Relaxed surfaces of Cs2Ag2PaTe4 (C222)

Miller indices refer to the conventional cell with roughly a = 6.8 Å, b = 15.7 Å, c = 6.8 Å. A slab's termination, or an adsorbate's site, needn't be the most stable one. Unless it was free, the lattice is the bulk crystal's, which may come from another functional.

A (010) slab (8 Ag, 8 Cs, 4 Pa and 16 Te atoms), relaxed in r2SCAN+rVV10:
36
Lattice="6.7071 0 0 0 13.4222 0 0 0 31.6493" pbc="T T F"
Cs 5.124 4.911 8.659
Cs 5.124 11.622 8.659
Te 5.092 1.665 10.369
Te 1.662 4.937 10.37
Te 5.092 8.376 10.369
Te 1.662 11.648 10.37
Pa 3.308 0.015 11.986
Ag 3.362 3.331 12.018
Pa 3.308 6.726 11.986
Ag 6.7 6.672 12.004
Ag 3.362 10.043 12.018
Ag 6.7 13.383 12.004
Te 1.608 1.706 13.645
Te 5.033 5.009 13.623
Te 1.608 8.417 13.645
Te 5.033 11.72 13.623
Cs 4.999 1.733 15.825
Cs 1.646 4.978 15.824
Cs 4.999 8.444 15.825
Cs 1.646 11.689 15.824
Te 1.68 1.702 18.026
Te 4.961 5.006 18.004
Te 1.68 8.414 18.026
Te 4.961 11.717 18.004
Ag 3.347 0.04 19.645
Ag 0.008 3.38 19.631
Ag 3.347 6.751 19.645
Ag 0.008 10.091 19.631
Pa 6.662 6.696 19.663
Pa 6.662 13.408 19.663
Te 5.015 1.774 21.28
Te 1.738 5.046 21.281
Te 5.015 8.485 21.28
Te 1.738 11.757 21.281
Cs 1.77 1.8 22.991
Cs 1.77 8.511 22.991

A (010) slab (8 Ag, 8 Cs, 4 Pa and 16 Te atoms, net moment 0.2 μB), relaxed in r2SCAN+rVV10 with the first 14 atoms held:
36
Lattice="6.7071 0 0 0 13.4222 0 0 0 29.4599" pbc="T T F"
Pa 0 0 12.007
Ag 3.354 0 12.007
Ag 0 3.356 12.007
Pa 0 6.711 12.007
Ag 3.354 6.711 12.007
Ag 0 10.067 12.007
Te 4.989 1.713 13.635
Te 1.718 4.998 13.635
Te 4.989 8.424 13.635
Te 1.718 11.709 13.635
Cs 1.677 1.731 15.825
Cs 5.03 4.98 15.825
Cs 1.677 8.443 15.825
Cs 5.03 11.691 15.825
Cs 4.982 1.727 8.589
Cs 1.725 4.984 8.588
Cs 4.982 8.438 8.588
Cs 1.725 11.695 8.589
Te 1.706 1.707 10.257
Te 5.001 5.005 10.257
Te 1.706 8.417 10.257
Te 5.001 11.716 10.257
Te 4.948 1.586 17.892
Te 1.772 5.141 17.908
Te 4.935 8.281 17.908
Te 1.759 11.836 17.892
Ag 3.357 3.349 19.44
Ag 3.35 10.073 19.44
Ag 0 0 19.455
Ag 0 6.711 19.456
Pa 3.354 0 19.76
Pa 3.354 6.711 19.785
Te 1.515 1.849 20.954
Te 5.197 4.865 20.954
Te 1.51 8.557 20.954
Te 5.192 11.574 20.954

A (021) slab (8 Ag, 8 Cs, 4 Pa and 16 Te atoms, net moment 0.8 μB), relaxed in r2SCAN+rVV10 with the first 21 atoms held:
36
Lattice="6.7071 0 0 -3.3535 10.165 0 0 0 36.3833" pbc="T T F"
Te 1.718 5.826 13.072
Ag 0 3.519 13.231
Te 1.718 1.212 13.389
Cs -1.677 7.458 14.531
Te 4.989 3.657 15.539
Pa 0 1.303 15.751
Ag 3.354 1.303 15.751
Te 1.636 9.115 15.963
Cs 1.677 5.314 16.971
Te 1.718 1.395 18.112
Ag 3.354 9.253 18.271
Te -1.636 6.946 18.43
Cs 5.03 3.027 19.572
Te 1.636 9.391 20.58
Ag 0 7.038 20.791
Pa 3.354 7.038 20.791
Te 1.636 4.684 21.003
Cs 1.677 0.883 22.011
Te -1.636 7.129 23.153
Ag 3.354 4.822 23.312
Te 5.071 2.515 23.47
Te 1.815 5.668 8.295
Ag 0.03 7.71 8.367
Cs 1.759 1.937 9.61
Te -1.742 8.204 10.385
Pa -0.009 5.74 10.677
Ag 3.353 5.717 10.715
Te 5.025 3.331 10.904
Cs 1.659 9.738 12.083
Cs 1.718 8.817 24.536
Te 1.796 5.01 25.646
Ag 0.097 2.684 25.725
Te 1.674 0.273 25.869
Pa 3.435 2.591 25.926
Cs -1.473 6.531 27.025
Te 5.299 2.838 28.08
